Relaxed surfaces of Cu3Au (Pm-3m)

Miller indices refer to the conventional cell with roughly a = 3.7 Å. A slab's termination, or an adsorbate's site, needn't be the most stable one. Unless it was free, the lattice is the bulk crystal's, which may come from another functional.

A (111) slab (4 Au and 12 Cu atoms), relaxed in r2SCAN:
16
Lattice="5.2812 0 0 2.6406 4.5737 0 0 0 20.6882" pbc="T T F"
Au 5.281 3.049 7.075
Cu 1.276 0.737 7.176
Cu 4.005 0.737 7.176
Cu 2.641 3.1 7.176
Au 2.641 1.525 9.285
Cu 5.281 1.532 9.273
Cu 3.968 3.808 9.273
Cu 6.595 3.808 9.273
Au 0 0 11.403
Cu 3.968 2.291 11.416
Cu 6.595 2.291 11.416
Cu 5.281 4.566 11.416
Cu 1.364 0.788 13.512
Cu 3.917 0.788 13.512
Cu 2.641 2.998 13.512
Au 5.281 3.049 13.613

A (111) slab with S added as an adsorbate (4 Au, 12 Cu and 1 S atoms), relaxed in r2SCAN with the first 8 atoms held:
17
Lattice="5.2812 0 0 2.6406 4.5737 0 0 0 20.6882" pbc="T T F"
Au 5.281 3.049 5.825
Cu 1.276 0.737 5.926
Cu 4.005 0.737 5.926
Cu 2.641 3.1 5.926
Au 2.641 1.525 8.035
Cu 5.281 1.532 8.023
Cu 3.968 3.808 8.023
Cu 6.595 3.808 8.023
Cu 3.969 2.291 10.144
Cu 6.594 2.291 10.144
Cu 5.281 4.565 10.144
Au 0 0 10.202
Cu 1.294 0.747 12.329
Cu 3.987 0.747 12.329
Au 5.281 3.049 12.279
Cu 2.641 3.08 12.329
S 2.641 1.525 13.881

A (111) slab with S added as an adsorbate (4 Au, 12 Cu and 1 S atoms), relaxed in r2SCAN with the first 8 atoms held:
17
Lattice="5.2812 0 0 2.6406 4.5737 0 0 0 20.6882" pbc="T T F"
Au 5.281 3.049 5.825
Cu 1.276 0.737 5.926
Cu 4.005 0.737 5.926
Cu 2.641 3.1 5.926
Au 2.641 1.525 8.035
Cu 5.281 1.532 8.023
Cu 3.968 3.808 8.023
Cu 6.595 3.808 8.023
Au 0 0 10.127
Cu 2.641 0.008 10.19
Cu 1.327 2.283 10.19
Cu 3.954 2.283 10.19
Cu 1.381 0.797 12.323
Cu 3.901 0.797 12.323
Cu 2.641 2.979 12.323
Au 5.281 3.049 12.329
S 0 0 13.858
